Relaxed structures: Fm-3m SrSe(100) on Imma Zn2SnO4(001) [spinel (100)]

2 cells of SrSe(100) on 1 of Zn2SnO4(001), with [010] along [100]; the film is strained by −0.2% and −4.3% in the plane and +0.9% along its normal. The learned potential PET-MAD placed the film on the substrate, for up to three pairs of terminations. DFT then relaxed up to 6 Å on each side of the interface, with the rest of the substrate held and the rest of the film rigid, and the same atoms of each slab alone.

The strained slab of Fm-3m SrSe(100) alone (12 Se and 12 Sr atoms), relaxed in r2SCAN+rVV10:
24
Lattice="5.9844 0 0 0 6.236 0 0 0 28.8" pbc="T T F"
Se 1.79 1.565 6.526
Se 4.782 4.682 6.528
Sr 4.783 1.561 6.614
Sr 1.789 4.683 6.611
Sr 1.788 1.56 9.667
Se 4.779 1.56 9.696
Se 1.787 4.679 9.695
Sr 4.778 4.677 9.669
Se 1.786 1.557 12.822
Sr 4.778 1.557 12.822
Sr 1.786 4.675 12.822
Se 4.778 4.675 12.822
Sr 1.786 1.557 15.975
Se 4.778 1.557 15.975
Se 1.786 4.675 15.975
Sr 4.778 4.675 15.975
Se 1.789 1.56 19.102
Sr 4.781 1.562 19.129
Sr 1.789 4.68 19.129
Se 4.781 4.678 19.102
Sr 1.789 1.562 22.187
Sr 4.781 4.68 22.187
Se 4.782 1.563 22.274
Se 1.789 4.681 22.274

The interface (48 O, 12 Se, 12 Sn, 12 Sr and 24 Zn atoms), relaxed in r2SCAN+rVV10:
108
Lattice="5.9844 0 0 0 6.236 0 0 0 56" pbc="T T F"
Zn 2.978 4.676 6.56
O 5.98 0.123 6.809
O 5.983 2.992 6.81
Zn 4.669 1.558 6.945
O 2.989 0.202 6.999
Zn 1.309 1.557 6.951
O 2.989 2.913 6.997
Zn 5.981 4.676 7.675
O 1.63 4.675 9.034
O 4.353 4.677 9.037
Sn 2.992 0.018 9.109
O 1.607 1.558 9.11
O 4.376 1.558 9.111
Sn 2.992 3.098 9.108
Zn 0.001 1.558 10.309
O 2.992 3.232 11.141
O 2.992 6.123 11.141
Zn 1.496 4.677 11.235
Zn 4.488 4.677 11.235
O 0 3.224 11.362
O 0 6.13 11.362
Zn 2.992 1.559 12.178
Sn 0 0 13.4
O 1.399 1.559 13.406
O 4.585 1.559 13.406
Sn 0 3.118 13.4
O 1.399 4.677 13.395
O 4.585 4.677 13.395
Zn 2.992 4.677 14.622
O 0 0.106 15.438
O 0 3.013 15.438
Zn 1.496 1.559 15.565
Zn 4.488 1.559 15.565
O 2.992 0.106 15.692
O 2.992 3.013 15.692
Zn 0 4.677 16.508
Sn 2.992 0 17.73
O 1.593 1.559 17.724
O 4.391 1.559 17.724
Sn 2.992 3.118 17.73
O 1.593 4.677 17.736
O 4.391 4.677 17.736
Zn 0 1.559 18.952
O 2.992 3.224 19.768
O 2.992 6.13 19.768
Zn 1.496 4.677 19.895
Zn 4.488 4.677 19.895
O 0 3.224 20.022
O 0 6.13 20.022
Zn 2.992 1.559 20.838
Sn 0 0 22.06
O 1.399 1.559 22.066
O 4.585 1.559 22.066
Sn 0 3.118 22.06
O 1.399 4.677 22.054
O 4.585 4.677 22.054
Zn 2.992 4.677 23.282
O 0 0.106 24.098
O 0 3.013 24.098
Zn 1.496 1.559 24.225
Zn 4.488 1.559 24.225
O 2.992 0.106 24.352
O 2.992 3.013 24.352
Zn 0 4.677 25.168
O 1.602 1.563 26.362
O 4.383 1.563 26.362
Sn 2.993 3.114 26.38
O 1.6 4.667 26.393
O 4.385 4.667 26.394
Sn 2.993 6.232 26.39
Zn 0.001 1.638 27.551
O 2.994 3.184 28.428
O 2.994 6.117 28.424
O 0.001 6.146 28.496
Zn 1.512 4.633 28.551
Zn 4.476 4.632 28.55
O 0.002 3.232 28.71
Zn 2.994 1.518 29.529
Sn 0.001 0.08 30.462
O 1.363 1.593 30.735
O 4.625 1.595 30.733
O 1.36 4.77 30.691
O 4.628 4.769 30.691
Sn 0.003 3.177 30.789
Sr 2.998 3.952 32.61
Se 0.006 3.566 33.451
Se 3.003 0.557 33.734
Sr 0.011 0.541 33.979
Sr 3.004 0.492 36.848
Se 0.012 0.484 36.923
Sr 0.011 3.603 36.924
Se 3.004 3.614 36.87
Sr 0.012 0.49 40.025
Se 3.004 0.49 40.025
Se 0.012 3.608 40.025
Sr 3.004 3.608 40.025
Se 0.012 0.49 43.178
Sr 3.004 0.49 43.178
Sr 0.012 3.608 43.178
Se 3.004 3.608 43.178
Sr 0.015 0.495 46.331
Se 3.007 0.494 46.305
Se 0.015 3.612 46.305
Sr 3.007 3.613 46.331
Sr 3.007 0.495 49.39
Sr 0.015 3.613 49.39
Se 0.015 0.496 49.477
Se 3.007 3.614 49.477
